Relaxed structures from a DFT study of P substituting for Co at the Σ5 (310)[001] symmetric tilt grain boundary in fluorite CoSi2

They can include metastable forms and reference structures, such as a clean host or a free molecule. Learned potentials proposed many of the starting structures, and made any amorphous part.

A periodic cell (Co57PSi116), relaxed in r2SCAN with the first 30 atoms held:
174
Lattice="10.6311 0 0 0 8.4046 0 0 0 24.8159" pbc="T T T"
Co 2.725 0.786 0.029
Si 3.656 7.072 0.006
Co 8.019 0.847 0.064
Si 0.061 6.964 0.959
Si 1.296 2.67 1.147
Si 9.299 2.707 1.142
Si 6.72 2.503 1.173
Si 3.938 2.69 1.153
Co 5.468 6.508 1.215
Co 7.831 4.404 1.833
Si 4.041 0.046 1.969
Si 6.635 0.032 1.978
Si 9.235 0.237 1.963
Si 1.421 0.259 1.953
Co 2.629 4.325 1.968
Co 8.079 4.057 22.852
Si 1.355 8.123 22.975
Si 9.35 8.109 22.986
Si 1.401 2.174 23.518
Si 9.254 2.189 23.509
Co 5.449 6.568 23.541
Si 6.733 2.352 23.583
Si 3.936 2.537 23.591
Co 0.077 6.292 23.7
Co 10.608 3.738 24.37
Si 6.377 4.64 24.621
Co 4.04 4.792 24.641
Si 8.87 5.306 24.746
Si 1.798 5.151 24.792
Si 7.248 7.15 24.793
Co 5.315 1.778 2.716
Co 10.607 1.857 2.801
Si 1.36 6.001 2.816
Si 9.26 6.007 2.778
Si 3.97 5.976 2.869
Si 6.687 6.017 2.999
Si 6.612 3.491 3.647
Si 9.244 3.541 3.61
Co 2.656 7.727 3.628
Si 1.333 3.52 3.659
Si 3.987 3.481 3.663
Co 8.004 7.734 3.671
Co 10.601 5.208 4.444
Si 1.323 1.004 4.487
Si 3.993 0.998 4.488
Si 6.631 0.993 4.493
Si 9.312 1.015 4.508
Co 5.304 5.163 4.545
Co 2.662 2.669 5.339
Co 7.955 2.686 5.313
Si 1.321 6.886 5.32
Si 3.985 6.885 5.332
Si 6.636 6.891 5.365
Si 9.311 6.896 5.354
Si 1.33 4.384 6.143
Si 9.283 4.376 6.145
Co 0.012 0.173 6.175
Co 5.308 0.174 6.189
Si 3.96 4.358 6.198
Si 6.65 4.365 6.202
Si 1.34 1.847 7.031
Si 6.637 1.857 7.028
Si 9.29 1.852 7.012
Co 2.653 6.068 7.018
Co 7.968 6.059 7.034
Si 3.987 1.86 7.052
Co 10.626 3.55 7.815
Si 9.293 7.761 7.84
Co 5.31 3.57 7.889
Si 3.994 7.73 7.864
Si 6.627 7.731 7.873
Si 1.345 7.767 7.855
Co 7.965 0.997 8.74
Si 1.3 5.248 8.657
Si 3.943 5.223 8.705
Si 6.676 5.217 8.708
Si 9.321 5.24 8.672
Co 2.675 1.005 8.769
Si 1.31 2.706 9.492
Si 3.977 2.749 9.543
Si 6.663 2.726 9.498
Si 9.317 2.703 9.478
Co 10.626 6.999 9.531
Co 5.315 6.902 9.651
Si 4.008 0.211 10.388
Si 6.644 0.219 10.386
Co 2.543 4.376 10.415
Co 8.078 4.356 10.433
Si 1.305 0.255 10.497
Si 9.326 0.255 10.481
Si 1.352 6.192 11.11
Si 9.266 6.195 11.107
Si 3.895 6.091 11.165
Si 6.717 6.089 11.153
Co 10.622 2.033 11.262
Co 5.356 2.114 11.335
Co 10.608 4.59 11.972
P 6.68 3.857 12.122
Si 3.967 3.776 12.154
Si 1.72 3.046 12.392
Si 8.87 2.979 12.41
Si 7.161 1.227 12.489
Si 3.486 1.26 12.466
Co 2.632 7.541 12.473
Co 7.969 7.49 12.495
Si 0.011 1.331 13.347
Si 1.301 5.667 13.547
Si 9.316 5.675 13.546
Si 3.922 5.867 13.577
Si 6.7 5.889 13.6
Co 5.301 1.611 13.743
Co 7.849 4.037 14.239
Co 2.758 4.032 14.267
Si 1.401 8.098 14.399
Si 9.217 8.103 14.393
Si 3.982 8.296 14.439
Si 6.623 8.304 14.459
Si 1.379 2.374 15.176
Si 9.24 2.375 15.164
Co 10.626 6.49 15.217
Co 5.306 6.575 15.166
Si 3.955 2.36 15.369
Si 6.664 2.358 15.365
Si 1.388 4.847 16.035
Si 9.224 4.848 16.021
Co 2.609 0.645 16.09
Co 8.017 0.65 16.093
Si 4 4.877 16.079
Si 6.615 4.875 16.075
Co 10.62 3.189 16.794
Si 1.307 7.36 16.92
Si 3.993 7.397 16.939
Si 6.628 7.399 16.927
Si 9.322 7.365 16.924
Co 5.311 3.212 16.987
Si 1.307 1.521 17.748
Co 2.671 5.707 17.743
Co 7.951 5.71 17.732
Si 3.974 1.501 17.771
Si 6.654 1.506 17.777
Si 9.317 1.522 17.754
Si 1.316 4.018 18.535
Si 9.3 4.019 18.531
Si 3.977 4.048 18.637
Si 6.642 4.056 18.631
Co 0.008 8.237 18.589
Co 5.317 8.235 18.617
Co 2.642 2.349 19.428
Co 7.979 2.367 19.44
Si 1.347 6.555 19.433
Si 9.29 6.558 19.417
Si 3.98 6.559 19.474
Si 6.66 6.566 19.467
Si 9.306 0.678 20.236
Co 10.611 4.854 20.208
Si 1.35 0.649 20.258
Si 4.003 0.701 20.303
Si 6.635 0.701 20.29
Co 5.309 4.877 20.335
Si 1.275 3.15 21.067
Si 3.915 3.231 21.109
Si 6.694 3.233 21.123
Si 9.329 3.164 21.092
Co 2.669 7.426 21.181
Co 8.022 7.452 21.159
Si 1.309 5.732 21.847
Si 6.726 5.699 21.901
Si 9.335 5.717 21.911
Co -0.001 1.363 21.964
Co 5.313 1.621 22.038
Si 3.96 5.652 22.061
Co 2.454 4.037 22.777
Si 4.027 8.311 22.784
Si 6.658 8.314 22.752

A periodic cell (Co57PSi116), relaxed in r2SCAN with the first 30 atoms held:
174
Lattice="10.6311 0 0 0 8.4046 0 0 0 24.8159" pbc="T T T"
Co 2.725 0.786 0.029
Si 3.656 7.072 0.006
Co 8.019 0.847 0.064
Si 0.061 6.964 0.959
Si 1.296 2.67 1.147
Si 9.299 2.707 1.142
Si 6.72 2.503 1.173
Si 3.938 2.69 1.153
Co 5.468 6.508 1.215
Co 7.831 4.404 1.833
Si 4.041 0.046 1.969
Si 6.635 0.032 1.978
Si 9.235 0.237 1.963
Si 1.421 0.259 1.953
Co 2.629 4.325 1.968
Co 8.079 4.057 22.852
Si 1.355 8.123 22.975
Si 9.35 8.109 22.986
Si 1.401 2.174 23.518
Si 9.254 2.189 23.509
Co 5.449 6.568 23.541
Si 6.733 2.352 23.583
Si 3.936 2.537 23.591
Co 0.077 6.292 23.7
Co 10.608 3.738 24.37
Si 6.377 4.64 24.621
Co 4.04 4.792 24.641
Si 8.87 5.306 24.746
Si 1.798 5.151 24.792
Si 7.248 7.15 24.793
Co 5.311 1.777 2.72
Co 10.603 1.857 2.797
Si 1.354 5.997 2.815
Si 9.255 6.007 2.772
Si 3.964 5.976 2.866
Si 6.681 6.012 2.998
Si 6.605 3.488 3.642
Si 9.238 3.539 3.604
Co 2.649 7.723 3.628
Si 1.322 3.521 3.654
Si 3.975 3.475 3.665
Co 7.997 7.728 3.671
Co 10.59 5.207 4.441
Si 1.308 0.996 4.486
Si 3.977 0.994 4.492
Si 6.621 0.983 4.494
Si 9.3 1.014 4.496
Co 5.296 5.158 4.544
Co 2.634 2.665 5.341
Co 7.949 2.681 5.315
Si 1.305 6.884 5.321
Si 3.965 6.872 5.333
Si 6.627 6.884 5.36
Si 9.291 6.89 5.355
Si 9.277 4.368 6.126
Co 5.294 0.156 6.185
Co 10.614 0.171 6.166
Si 6.635 4.345 6.187
Si 1.295 4.37 6.152
Si 3.934 4.351 6.182
Si 3.938 1.818 7.042
Si 6.621 1.837 7.001
Si 1.295 1.851 7.029
Si 9.277 1.854 7.012
Co 2.627 6.049 7.023
Co 7.955 6.052 7.054
Si 9.272 7.798 7.849
Co 5.273 3.53 7.861
Co 10.591 3.567 7.869
Si 1.284 7.732 7.851
Si 3.966 7.712 7.856
Si 6.615 7.742 7.876
Si 6.567 5.213 8.609
Si 9.398 5.316 8.563
Co 2.592 0.957 8.745
Si 1.326 5.231 8.694
Si 3.912 5.179 8.698
Co 7.946 1.031 8.766
Si 6.473 2.581 9.49
Si 1.3 2.693 9.539
Si 3.893 2.696 9.492
Si 9.342 2.651 9.505
Co 5.302 6.814 9.609
Co 10.58 6.963 9.562
Si 3.944 0.111 10.346
Si 6.6 0.109 10.36
P 7.88 4.333 10.423
Si 1.258 0.269 10.533
Co 2.584 4.351 10.458
Si 9.263 0.249 10.554
Co 5.208 1.832 11.143
Si 1.377 6.206 11.124
Si 3.892 6.074 11.177
Si 9.305 6.152 11.17
Co 10.562 2.072 11.309
Si 6.536 6.035 11.275
Co 6.709 3.636 12.139
Co 0.15 4.631 12.079
Si 4.284 3.75 12.188
Si 1.813 3.025 12.32
Si 3.433 1.25 12.413
Si 7.013 1.308 12.401
Co 7.929 7.55 12.41
Si 8.969 3.174 12.537
Co 2.638 7.564 12.471
Si 10.63 1.36 13.374
Co 5.228 1.892 13.627
Si 1.396 5.728 13.594
Si 6.735 5.713 13.604
Si 9.374 5.687 13.588
Si 3.948 5.895 13.579
Co 2.826 3.99 14.242
Co 8 4.062 14.393
Si 1.438 8.143 14.402
Si 9.233 8.109 14.373
Si 4.037 8.366 14.399
Si 6.627 8.352 14.382
Co 5.343 6.617 15.137
Si 1.405 2.385 15.188
Si 9.295 2.379 15.217
Co 0.051 6.529 15.238
Si 6.674 2.413 15.325
Si 3.99 2.389 15.413
Co 8.002 0.664 16.048
Si 1.421 4.85 16.035
Co 2.668 0.665 16.087
Si 4.037 4.909 16.07
Si 6.656 4.916 16.103
Si 9.304 4.875 16.09
Co 0.05 3.189 16.837
Si 1.349 7.394 16.933
Si 4.032 7.412 16.928
Si 6.652 7.411 16.916
Si 9.337 7.399 16.915
Co 5.341 3.246 16.991
Si 9.327 1.528 17.737
Co 2.7 5.726 17.735
Si 1.351 1.517 17.754
Si 4.01 1.523 17.79
Si 6.671 1.524 17.756
Co 7.983 5.744 17.761
Si 9.324 4.026 18.54
Si 1.353 4.038 18.557
Si 3.998 4.061 18.64
Si 6.67 4.079 18.638
Co 5.341 8.248 18.616
Co 0.024 8.253 18.589
Co 2.666 2.358 19.439
Co 7.992 2.373 19.433
Si 1.364 6.564 19.431
Si 9.319 6.578 19.432
Si 4 6.574 19.474
Si 6.675 6.581 19.476
Si 9.315 0.688 20.232
Co 10.629 4.864 20.218
Si 1.366 0.661 20.262
Si 4.02 0.704 20.305
Si 6.651 0.712 20.29
Co 5.322 4.888 20.341
Si 1.286 3.151 21.07
Si 3.931 3.241 21.116
Si 6.704 3.236 21.12
Si 9.339 3.171 21.091
Co 2.68 7.433 21.18
Co 8.035 7.462 21.165
Si 1.324 5.742 21.854
Si 6.738 5.707 21.905
Si 9.34 5.719 21.914
Co 0.002 1.366 21.964
Co 5.32 1.623 22.039
Si 3.964 5.655 22.061
Co 2.459 4.038 22.78
Si 4.031 8.316 22.786
Si 6.661 8.316 22.755

A periodic cell (Co57PSi116), relaxed in r2SCAN with the first 30 atoms held:
174
Lattice="10.6311 0 0 0 8.4046 0 0 0 24.8159" pbc="T T T"
Co 2.725 0.786 0.029
Si 3.656 7.072 0.006
Co 8.019 0.847 0.064
Si 0.061 6.964 0.959
Si 1.296 2.67 1.147
Si 9.299 2.707 1.142
Si 6.72 2.503 1.173
Si 3.938 2.69 1.153
Co 5.468 6.508 1.215
Co 7.831 4.404 1.833
Si 4.041 0.046 1.969
Si 6.635 0.032 1.978
Si 9.235 0.237 1.963
Si 1.421 0.259 1.953
Co 2.629 4.325 1.968
Co 8.079 4.057 22.852
Si 1.355 8.123 22.975
Si 9.35 8.109 22.986
Si 1.401 2.174 23.518
Si 9.254 2.189 23.509
Co 5.449 6.568 23.541
Si 6.733 2.352 23.583
Si 3.936 2.537 23.591
Co 0.077 6.292 23.7
Co 10.608 3.738 24.37
Si 6.377 4.64 24.621
Co 4.04 4.792 24.641
Si 8.87 5.306 24.746
Si 1.798 5.151 24.792
Si 7.248 7.15 24.793
Co 5.315 1.765 2.714
Co 10.607 1.845 2.799
Si 1.344 5.975 2.814
Si 9.267 5.98 2.774
Si 3.982 5.951 2.868
Si 6.673 5.989 2.998
Si 6.617 3.462 3.644
Si 9.23 3.51 3.607
Co 2.652 7.69 3.624
Si 1.346 3.487 3.653
Si 3.982 3.451 3.657
Co 8.006 7.698 3.663
Co 10.596 5.151 4.444
Si 4.002 0.945 4.479
Si 6.622 0.94 4.489
Si 1.31 0.951 4.476
Si 9.313 0.97 4.491
Co 5.306 5.115 4.553
Co 2.662 2.606 5.32
Co 7.952 2.624 5.299
Si 1.326 6.812 5.315
Si 3.967 6.817 5.328
Si 9.292 6.816 5.343
Si 6.652 6.826 5.36
Si 1.305 4.291 6.141
Co 5.31 0.086 6.169
Co 10.62 0.091 6.152
Si 3.968 4.269 6.19
Si 6.651 4.282 6.2
Si 9.306 4.283 6.159
Si 1.343 1.737 6.979
Si 3.983 1.755 7.014
Si 6.638 1.767 7.021
Si 9.263 1.752 6.99
Co 2.649 5.952 7.019
Co 7.973 5.962 7.031
Co 0.013 3.404 7.845
Si 1.308 7.63 7.802
Si 4.012 7.605 7.844
Si 9.291 7.658 7.82
Co 5.318 3.459 7.87
Si 6.602 7.612 7.869
Co 2.651 0.858 8.691
Co 7.926 0.893 8.725
Si 1.328 5.095 8.669
Si 3.941 5.088 8.707
Si 6.692 5.089 8.711
Si 9.313 5.096 8.662
Si 1.371 2.587 9.438
Si 3.958 2.597 9.448
Si 9.272 2.579 9.427
Co 10.625 6.801 9.482
Si 6.622 2.639 9.591
Co 5.306 6.727 9.631
Si 4.003 0.059 10.351
Si 6.56 0.063 10.379
Co 8.129 4.213 10.413
Si 1.48 8.303 10.38
Si 9.101 8.316 10.379
Co 2.595 4.191 10.474
P 10.609 1.399 11.119
Si 1.316 5.979 11.119
Si 9.27 6.026 11.129
Co 5.174 1.837 11.166
Si 6.678 5.795 11.19
Si 3.884 5.984 11.169
Si 4.262 3.793 12.345
Co 10.605 4.617 12.264
Si 3.327 1.254 12.389
Si 7.013 1.353 12.399
Co 6.528 3.642 12.356
Co 2.577 7.531 12.39
Co 7.927 7.612 12.385
Si 1.855 3.218 12.507
Si 8.721 3.355 12.525
Si 10.544 1.912 13.288
Co 5.171 1.838 13.626
Si 1.348 5.814 13.615
Si 6.665 5.829 13.572
Si 9.265 5.88 13.623
Si 3.91 5.989 13.589
Si 1.351 8.309 14.276
Si 9.249 8.318 14.274
Si 3.982 0.009 14.393
Si 6.586 0.005 14.376
Co 2.826 4.161 14.355
Co 7.928 4.236 14.471
Si 1.424 2.556 15.232
Co 0.013 6.717 15.216
Co 5.306 6.715 15.155
Si 6.609 2.535 15.267
Si 9.187 2.567 15.301
Si 3.986 2.491 15.405
Co 2.59 0.77 16.017
Co 7.995 0.787 15.989
Si 1.386 5.015 16.062
Si 4.031 5.012 16.121
Si 6.605 5.027 16.143
Si 9.287 5.042 16.099
Co 0.022 3.329 16.837
Si 1.335 7.493 16.926
Si 3.985 7.523 16.912
Si 6.641 7.525 16.897
Si 9.294 7.518 16.91
Co 5.322 3.315 17.006
Si 1.315 1.616 17.741
Si 6.662 1.602 17.737
Si 9.314 1.621 17.728
Si 3.971 1.591 17.757
Co 2.684 5.835 17.763
Co 7.956 5.857 17.777
Si 9.284 4.122 18.548
Si 1.353 4.124 18.562
Si 3.971 4.139 18.645
Si 6.666 4.155 18.635
Co 0.005 8.335 18.585
Co 5.32 8.332 18.597
Co 2.652 2.417 19.425
Co 7.98 2.432 19.425
Si 1.334 6.636 19.441
Si 9.317 6.645 19.434
Si 4.002 6.647 19.485
Si 6.644 6.655 19.486
Si 9.29 0.743 20.234
Co 10.617 4.911 20.218
Si 1.365 0.714 20.253
Si 4.003 0.757 20.303
Si 6.644 0.761 20.283
Co 5.313 4.941 20.345
Si 1.274 3.188 21.071
Si 9.334 3.204 21.089
Si 3.929 3.274 21.114
Si 6.687 3.272 21.119
Co 2.67 7.475 21.181
Co 8.028 7.5 21.165
Si 6.747 5.735 21.905
Si 9.326 5.744 21.918
Si 1.326 5.766 21.852
Co 0 1.381 21.962
Co 5.315 1.644 22.034
Si 3.945 5.686 22.063
Co 2.454 4.05 22.781
Si 4.031 8.334 22.79
Si 6.652 8.331 22.758

A periodic cell (Co57PSi116), relaxed in r2SCAN with the first 30 atoms held:
174
Lattice="10.6311 0 0 0 8.4046 0 0 0 24.8159" pbc="T T T"
Co 2.725 0.786 0.029
Si 3.656 7.072 0.006
Co 8.019 0.847 0.064
Si 0.061 6.964 0.959
Si 1.296 2.67 1.147
Si 9.299 2.707 1.142
Si 6.72 2.503 1.173
Si 3.938 2.69 1.153
Co 5.468 6.508 1.215
Co 7.831 4.404 1.833
Si 4.041 0.046 1.969
Si 6.635 0.032 1.978
Si 9.235 0.237 1.963
Si 1.421 0.259 1.953
Co 2.629 4.325 1.968
Co 8.079 4.057 22.852
Si 1.355 8.123 22.975
Si 9.35 8.109 22.986
Si 1.401 2.174 23.518
Si 9.254 2.189 23.509
Co 5.449 6.568 23.541
Si 6.733 2.352 23.583
Si 3.936 2.537 23.591
Co 0.077 6.292 23.7
Co 10.608 3.738 24.37
Si 6.377 4.64 24.621
Co 4.04 4.792 24.641
Si 8.87 5.306 24.746
Si 1.798 5.151 24.792
Si 7.248 7.15 24.793
Co 5.316 1.775 2.72
Co 10.607 1.855 2.799
Si 1.357 5.997 2.813
Si 9.261 6.001 2.775
Si 3.972 5.971 2.864
Si 6.686 6.011 2.997
Si 6.619 3.482 3.649
Si 9.243 3.537 3.61
Co 2.654 7.717 3.631
Si 1.333 3.512 3.65
Si 3.987 3.474 3.655
Co 8.005 7.727 3.668
Co 10.602 5.197 4.442
Si 1.315 0.992 4.481
Si 3.997 0.982 4.482
Si 6.633 0.983 4.5
Si 9.308 1.007 4.501
Co 5.306 5.153 4.541
Co 2.658 2.657 5.335
Co 7.966 2.674 5.321
Si 1.32 6.875 5.324
Si 3.979 6.867 5.329
Si 6.641 6.876 5.36
Si 9.307 6.88 5.351
Si 1.323 4.365 6.122
Co 5.307 0.145 6.188
Co 10.626 0.161 6.164
Si 3.971 4.325 6.171
Si 6.659 4.348 6.194
Si 9.3 4.362 6.161
Si 1.321 1.83 6.996
Si 3.983 1.82 7.009
Si 6.656 1.816 7.04
Si 9.287 1.84 7.031
Co 2.653 6.035 7.042
Co 7.97 6.047 7.029
Si 9.29 7.745 7.85
Si 1.322 7.758 7.835
Co 0.033 3.55 7.853
Co 5.335 3.514 7.871
Si 3.984 7.727 7.863
Si 6.619 7.697 7.888
Si 4.057 5.209 8.582
Si 1.254 5.283 8.617
Si 6.706 5.159 8.703
Si 9.301 5.224 8.678
Co 2.624 0.995 8.75
Co 7.95 0.965 8.768
Si 4.061 2.591 9.431
Si 1.226 2.596 9.489
Si 9.29 2.662 9.479
Co 10.63 6.97 9.535
Si 6.639 2.712 9.645
Co 5.295 6.78 9.635
Si 3.944 0.081 10.359
Si 6.597 0.091 10.375
P 2.697 4.338 10.419
Co 8.099 4.337 10.385
Si 1.271 0.234 10.537
Si 9.288 0.244 10.537
Si 9.216 6.173 11.119
Co 5.149 1.837 11.187
Si 6.687 5.878 11.208
Si 1.203 6.134 11.163
Co 10.589 2.08 11.286
Si 3.984 6.115 11.257
Co 10.49 4.644 12.173
Si 8.782 3.136 12.349
Co 6.569 3.573 12.318
Si 3.37 1.208 12.413
Si 7.01 1.269 12.408
Co 2.545 7.51 12.388
Co 7.933 7.582 12.426
Si 1.668 3.049 12.497
Si 4.369 3.517 12.77
Si 10.558 1.394 13.363
Si 1.263 5.75 13.593
Si 6.662 5.662 13.581
Si 9.248 5.835 13.609
Si 3.859 5.903 13.598
Co 5.252 1.642 13.675
Co 2.679 4.106 14.275
Co 8.051 4.06 14.373
Si 1.386 8.167 14.364
Si 9.174 8.173 14.391
Si 3.99 8.304 14.426
Si 6.608 8.278 14.397
Si 1.357 2.409 15.186
Si 9.273 2.376 15.245
Co 5.298 6.566 15.154
Si 3.956 2.43 15.328
Si 6.658 2.418 15.28
Co 10.617 6.603 15.26
Co 2.623 0.687 16.05
Co 7.964 0.674 16.078
Si 1.342 4.905 16.073
Si 3.979 4.905 16.088
Si 6.655 4.896 16.076
Si 9.294 4.894 16.087
Co 0.024 3.196 16.86
Co 5.31 3.246 16.945
Si 1.327 7.413 16.938
Si 3.995 7.424 16.924
Si 6.61 7.407 16.912
Si 9.294 7.416 16.95
Si 9.301 1.537 17.749
Si 1.331 1.523 17.759
Si 3.983 1.529 17.752
Si 6.635 1.54 17.758
Co 2.671 5.742 17.754
Co 7.953 5.742 17.757
Si 9.294 4.036 18.547
Si 1.338 4.042 18.565
Si 3.985 4.064 18.628
Si 6.637 4.07 18.616
Co 0.003 8.26 18.601
Co 5.311 8.255 18.613
Co 2.66 2.361 19.431
Co 7.967 2.378 19.439
Si 1.341 6.576 19.443
Si 9.296 6.577 19.433
Si 3.986 6.576 19.476
Si 6.653 6.585 19.471
Si 9.296 0.697 20.241
Co 10.613 4.868 20.22
Si 1.358 0.667 20.259
Si 4.006 0.712 20.305
Si 6.632 0.711 20.287
Co 5.311 4.888 20.335
Si 1.28 3.156 21.067
Si 3.923 3.241 21.111
Si 6.69 3.241 21.122
Si 9.328 3.172 21.09
Co 2.672 7.437 21.182
Co 8.02 7.464 21.165
Si 1.316 5.741 21.853
Si 6.729 5.706 21.9
Si 9.331 5.724 21.917
Co 0 1.368 21.964
Co 5.314 1.626 22.039
Si 3.958 5.659 22.059
Co 2.456 4.038 22.778
Si 4.03 8.316 22.786
Si 6.656 8.32 22.756

A periodic cell (Co57PSi116), relaxed in r2SCAN with the first 30 atoms held:
174
Lattice="10.6311 0 0 0 8.4046 0 0 0 24.8159" pbc="T T T"
Co 2.725 0.786 0.029
Si 3.656 7.072 0.006
Co 8.019 0.847 0.064
Si 0.061 6.964 0.959
Si 1.296 2.67 1.147
Si 9.299 2.707 1.142
Si 6.72 2.503 1.173
Si 3.938 2.69 1.153
Co 5.468 6.508 1.215
Co 7.831 4.404 1.833
Si 4.041 0.046 1.969
Si 6.635 0.032 1.978
Si 9.235 0.237 1.963
Si 1.421 0.259 1.953
Co 2.629 4.325 1.968
Co 8.079 4.057 22.852
Si 1.355 8.123 22.975
Si 9.35 8.109 22.986
Si 1.401 2.174 23.518
Si 9.254 2.189 23.509
Co 5.449 6.568 23.541
Si 6.733 2.352 23.583
Si 3.936 2.537 23.591
Co 0.077 6.292 23.7
Co 10.608 3.738 24.37
Si 6.377 4.64 24.621
Co 4.04 4.792 24.641
Si 8.87 5.306 24.746
Si 1.798 5.151 24.792
Si 7.248 7.15 24.793
Co 5.316 1.774 2.715
Co 10.607 1.851 2.799
Si 1.357 5.993 2.81
Si 9.261 5.997 2.772
Si 3.973 5.968 2.866
Si 6.684 6.007 2.995
Si 6.616 3.478 3.646
Si 9.239 3.529 3.606
Co 2.654 7.714 3.625
Si 1.339 3.505 3.653
Si 3.985 3.468 3.659
Co 8.005 7.722 3.663
Co 10.601 5.186 4.431
Si 1.316 0.981 4.481
Si 3.998 0.976 4.482
Si 6.627 0.972 4.492
Si 9.312 0.996 4.5
Co 5.305 5.145 4.54
Co 2.661 2.639 5.327
Co 7.957 2.658 5.308
Si 1.323 6.855 5.312
Si 3.977 6.855 5.327
Si 9.308 6.866 5.336
Si 6.639 6.866 5.353
Si 9.295 4.343 6.138
Si 1.325 4.351 6.126
Co 0.002 0.135 6.16
Co 5.308 0.136 6.178
Si 3.963 4.32 6.183
Si 6.648 4.329 6.189
Si 1.332 1.809 7.005
Si 3.971 1.804 7.037
Si 6.644 1.814 7.03
Si 9.291 1.818 7.001
Co 2.649 6.018 7.013
Co 7.975 6.027 7.01
Co 0.02 3.516 7.809
Si 1.323 7.702 7.824
Si 3.992 7.681 7.848
Si 9.296 7.718 7.833
Co 5.304 3.508 7.866
Si 6.623 7.682 7.864
Si 9.343 5.211 8.636
Co 2.627 0.93 8.73
Co 7.968 0.948 8.735
Si 1.319 5.201 8.674
Si 3.946 5.158 8.692
Si 6.659 5.162 8.652
Si 9.319 2.655 9.438
Si 1.333 2.67 9.485
Si 3.944 2.678 9.479
Si 6.642 2.692 9.545
Co 0.006 6.967 9.54
Co 5.303 6.798 9.614
Si 3.985 0.107 10.328
Si 6.607 0.107 10.331
Co 8.086 4.363 10.316
Co 2.603 4.329 10.444
Si 1.311 0.223 10.525
Si 9.313 0.238 10.486
Si 6.69 5.893 11.129
Si 1.379 6.164 11.107
Si 9.22 6.184 11.081
Co 5.222 1.845 11.158
Si 3.909 6.059 11.188
Co 0.001 2.026 11.258
Si 8.835 3.09 12.019
Co 10.615 4.617 11.994
Si 1.789 3.083 12.328
Si 4.255 3.736 12.261
Si 3.401 1.228 12.397
Si 7.01 1.247 12.397
Co 6.66 3.606 12.416
Co 2.585 7.542 12.503
Co 7.917 7.506 12.498
Si 10.55 1.471 13.366
Si 9.382 5.813 13.506
Si 6.531 5.855 13.47
Co 5.209 1.801 13.635
Si 1.316 5.699 13.556
Si 3.882 5.907 13.591
P 7.914 4.077 14.189
Co 2.758 4.028 14.26
Si 1.385 8.183 14.396
Si 9.204 8.17 14.364
Si 6.59 8.34 14.392
Si 3.985 8.352 14.409
Si 1.386 2.405 15.194
Si 9.316 2.38 15.232
Co 5.327 6.601 15.158
Co 10.619 6.557 15.214
Si 6.532 2.347 15.335
Si 3.945 2.408 15.386
Co 7.966 0.761 16.029
Si 1.401 4.897 16.034
Co 2.636 0.684 16.09
Si 3.982 4.924 16.073
Si 6.59 4.973 16.151
Si 9.401 4.997 16.218
Co 10.622 3.239 16.822
Si 1.317 7.413 16.921
Si 4.002 7.434 16.936
Si 6.636 7.473 16.918
Si 9.304 7.484 16.918
Co 5.338 3.279 16.96
Co 2.671 5.749 17.74
Co 7.968 5.772 17.727
Si 3.992 1.549 17.779
Si 1.319 1.553 17.75
Si 6.642 1.553 17.794
Si 9.308 1.559 17.76
Si 1.329 4.061 18.558
Si 3.987 4.084 18.631
Si 6.651 4.098 18.646
Si 9.302 4.054 18.587
Co 0.004 8.282 18.587
Co 5.323 8.272 18.616
Co 2.653 2.386 19.425
Co 7.977 2.395 19.439
Si 1.348 6.593 19.438
Si 9.307 6.597 19.43
Si 3.984 6.59 19.475
Si 6.657 6.602 19.474
Si 9.3 0.703 20.243
Co 10.622 4.885 20.23
Si 1.361 0.678 20.256
Si 4.002 0.724 20.303
Si 6.641 0.724 20.297
Co 5.313 4.903 20.339
Si 1.278 3.162 21.072
Si 6.689 3.249 21.129
Si 9.337 3.182 21.1
Si 3.924 3.251 21.116
Co 2.676 7.449 21.183
Co 8.024 7.467 21.159
Si 6.735 5.712 21.906
Si 9.331 5.729 21.921
Si 1.325 5.751 21.857
Co 0.001 1.371 21.965
Co 5.314 1.63 22.038
Si 3.954 5.664 22.063
Co 2.456 4.04 22.781
Si 4.03 8.322 22.791
Si 6.656 8.321 22.757
